Relaxed structures: I4/m Ti5Te4(110) on Pnma MoO3(100)

2 cells of Ti5Te4(110) on 4 of MoO3(100), with [001] along [001]; the film is strained by +4.4% and +2.7% in the plane and −2.1% along its normal. The learned potential PET-MAD placed the film on the substrate, for up to three pairs of terminations. DFT then relaxed up to 6 Å on each side of the interface, with the rest of the substrate held and the rest of the film rigid, and the same atoms of each slab alone.

The interface (24 Mo, 72 O, 16 Te and 20 Ti atoms), relaxed in r2SCAN+rVV10:
132
Lattice="0 3.9015 0 -14.7475 0 0 0 0 48" pbc="T T F"
O -13.828 0.112 7.364
O -10.141 0.112 7.364
O -6.455 0.112 7.364
O -2.768 0.112 7.364
Mo -13.828 0.282 9.021
Mo -10.141 0.282 9.021
Mo -6.454 0.282 9.021
Mo -2.768 0.282 9.021
O -13.829 2.015 9.237
O -10.143 2.015 9.237
O -6.456 2.015 9.237
O -2.769 2.015 9.237
O -11.986 3.886 9.561
O -8.299 3.886 9.561
O -4.612 3.886 9.561
O -0.925 3.886 9.561
O -13.83 0.001 11.398
O -10.143 0.001 11.398
O -6.456 0.001 11.398
O -2.769 0.001 11.398
O -11.987 1.88 11.698
O -8.3 1.88 11.698
O -4.614 1.88 11.698
O -0.927 1.88 11.698
Mo -11.983 3.609 11.926
Mo -8.297 3.609 11.926
Mo -4.61 3.609 11.926
Mo -0.923 3.609 11.926
O -11.982 3.767 13.591
O -8.296 3.767 13.591
O -4.609 3.767 13.591
O -0.922 3.767 13.591
O -13.826 1.817 14.186
O -10.139 1.817 14.186
O -6.452 1.817 14.186
O -2.765 1.817 14.186
Mo -13.826 1.651 15.852
Mo -10.139 1.651 15.852
Mo -6.452 1.651 15.852
Mo -2.765 1.651 15.852
O -13.826 3.819 16.074
O -10.139 3.819 16.074
O -6.452 3.819 16.074
O -2.765 3.819 16.074
O -11.982 1.95 16.382
O -8.296 1.95 16.382
O -4.609 1.95 16.382
O -0.922 1.95 16.382
O -13.826 1.951 18.203
O -10.139 1.951 18.203
O -6.452 1.951 18.203
O -2.765 1.951 18.203
O -11.982 0.082 18.511
O -8.296 0.082 18.511
O -4.609 0.082 18.511
O -0.922 0.082 18.511
Mo -11.982 2.25 18.733
Mo -8.296 2.25 18.733
Mo -4.609 2.25 18.733
Mo -0.922 2.25 18.733
O -11.982 2.085 20.399
O -8.296 2.085 20.399
O -4.609 2.085 20.399
O -0.922 2.085 20.399
O -13.826 0.134 20.994
O -10.139 0.134 20.994
O -6.452 0.134 20.994
O -2.765 0.134 20.994
Mo -13.829 0.321 22.655
Mo -10.136 0.321 22.651
Mo -6.448 0.295 22.659
Mo -2.765 0.285 22.656
O -6.432 2.029 22.861
O -2.775 2.02 22.881
O -13.828 2.058 22.852
O -10.14 2.063 22.867
O -8.3 0.046 23.191
O -0.93 0.018 23.189
O -11.976 0.11 23.245
O -4.596 0.009 23.253
O -13.813 0.025 24.939
O -6.443 3.836 24.93
O -10.17 0.063 25.084
O -2.772 3.814 25.076
O -8.318 1.942 25.325
O -0.91 1.867 25.309
O -11.993 2.092 25.44
Mo -12.009 0.286 25.508
O -4.612 1.799 25.495
Mo -0.902 3.636 25.496
Mo -8.283 3.728 25.503
Mo -4.634 3.879 25.53
O -8.104 0.009 27.171
O -0.746 3.797 27.169
O -12.182 0.341 27.317
O -4.796 3.591 27.31
Te -2.633 1.147 29.004
Te -10.015 2.719 29.009
Ti -4.661 3.123 29.15
Ti -12.04 0.736 29.155
Te -6.667 1.054 29.766
Te -14.041 2.805 29.77
Ti -9.27 0.858 30.847
Ti -1.896 3.005 30.844
Ti -4.245 1.025 31.334
Ti -11.619 2.831 31.341
Ti -13.882 0.892 31.774
Ti -6.509 2.966 31.771
Te -1.767 1.005 32.836
Te -9.139 2.858 32.838
Ti -11.173 0.959 33.412
Ti -3.799 2.91 33.412
Te -5.832 0.949 33.702
Te -13.206 2.9 33.702
Te -10.034 0.952 35.958
Te -2.66 2.902 35.958
Ti -4.695 0.945 36.245
Ti -12.069 2.896 36.245
Te -14.148 0.947 36.77
Te -6.774 2.897 36.77
Ti -1.968 0.95 37.873
Ti -9.341 2.9 37.873
Ti -11.686 0.949 38.242
Ti -4.312 2.9 38.242
Ti -6.64 0.946 38.787
Ti -14.014 2.897 38.787
Te -9.219 0.949 39.901
Te -1.845 2.899 39.901
Ti -3.897 0.95 40.07
Ti -11.271 2.9 40.07
Te -13.227 0.947 40.686
Te -5.853 2.898 40.686

The strained slab of I4/m Ti5Te4(110) alone (16 Te and 20 Ti atoms), relaxed in r2SCAN+rVV10:
36
Lattice="0 3.9015 0 -14.7475 0 0 0 0 25.6" pbc="T T F"
Te -2.652 0.884 6.937
Te -10.026 2.835 6.937
Ti -11.99 0.883 7.557
Ti -4.616 2.834 7.557
Te -6.63 0.883 7.723
Te -14.004 2.834 7.723
Ti -9.184 0.885 8.819
Ti -1.811 2.836 8.819
Ti -4.194 0.886 9.373
Ti -11.568 2.837 9.373
Ti -13.918 0.883 9.74
Ti -6.544 2.834 9.74
Te -1.738 0.886 10.82
Te -9.111 2.836 10.819
Ti -11.169 0.889 11.38
Ti -3.796 2.84 11.38
Te -5.828 0.88 11.669
Te -13.202 2.831 11.669
Te -10.03 0.882 13.925
Te -2.656 2.833 13.925
Ti -4.691 0.875 14.213
Ti -12.065 2.826 14.213
Te -14.144 0.877 14.738
Te -6.77 2.828 14.738
Ti -1.964 0.88 15.84
Ti -9.338 2.831 15.84
Ti -11.682 0.88 16.21
Ti -4.308 2.831 16.21
Ti -6.637 0.877 16.754
Ti -14.01 2.828 16.754
Te -9.215 0.879 17.869
Te -1.841 2.83 17.869
Ti -3.894 0.88 18.037
Ti -11.267 2.831 18.037
Te -13.223 0.878 18.654
Te -5.849 2.829 18.654
